Relaxed crystal structures

Hf3GeO8 (I-42m), relaxed in PBEsol:
{"group": "I-42m", "cell": {"a": 4.976, "c": 10.394}, "sites": [["Hf", "2b", 0, 0, 0.5], ["Hf", "4d", 0, 0.5, 0.25], ["Ge", "2a", 0, 0, 0], ["O", "8i", 0.1976, 0.1976, 0.3411], ["O", "8i", 0.2158, 0.2158, 0.0902]]}

NaNb3O8 (Cm), relaxed in r2SCAN:
{"group": "Cm", "cell": {"a": 21.071, "b": 3.843, "c": 3.955, "beta": 90.29}, "sites": [["Na", "2a", 0.095, 0.5, 0.55], ["Nb", "2a", 0.0076, 0, 0.0521], ["Nb", "2a", 0.1982, 0, 0.0553], ["Nb", "2a", 0.8278, 0, 0.0693], ["O", "2a", 0.0192, 0, 0.5145], ["O", "2a", 0.0203, 0.5, 0.0078], ["O", "2a", 0.1109, 0, 0.0122], ["O", "2a", 0.9171, 0, 0.0219], ["O", "2a", 0.1975, 0, 0.5196], ["O", "2a", 0.8251, 0, 0.5219], ["O", "2a", 0.2219, 0.5, 0.0186], ["O", "2a", 0.8036, 0.5, 0.0222]]}

Hf3GeO8 (P1), relaxed in r2SCAN:
{"group": "P1", "cell": {"a": 5.045, "b": 5.007, "c": 5.327, "alpha": 88.26, "beta": 97.3, "gamma": 87.63}, "sites": [["Ge", "1a", 0.276, 0.04, 0.208], ["Hf", "1a", 0.7643, 0.5404, 0.2926], ["Hf", "1a", 0.7688, 0.9738, 0.7929], ["Hf", "1a", 0.3057, 0.4709, 0.731], ["O", "1a", 0.1182, 0.2828, 0.3923], ["O", "1a", 1.0154, 0.7958, 0.1254], ["O", "1a", 0.983, 0.7149, 0.6129], ["O", "1a", 0.0899, 0.2084, 0.9045], ["O", "1a", 0.4849, 0.816, 0.4461], ["O", "1a", 0.5601, 0.2227, 0.0853], ["O", "1a", 0.6278, 0.3133, 0.5901], ["O", "1a", 0.5245, 0.7246, 0.9619]]}

Hf3GeO8 (P2), relaxed in r2SCAN:
{"group": "P2", "cell": {"a": 4.816, "b": 5.562, "c": 5.091, "beta": 92.09}, "sites": [["Ge", "1a", 0, 0.18, 0], ["Hf", "1b", 0, 0.8287, 0.5], ["Hf", "1d", 0.5, 0.308, 0.5], ["Hf", "1c", 0.5, 0.6881, 0], ["O", "2e", 0.2499, 0.3948, 0.1611], ["O", "2e", 0.215, 0.1193, 0.7029], ["O", "2e", 0.7124, 0.6088, 0.339], ["O", "2e", 0.7716, 0.919, 0.823]]}
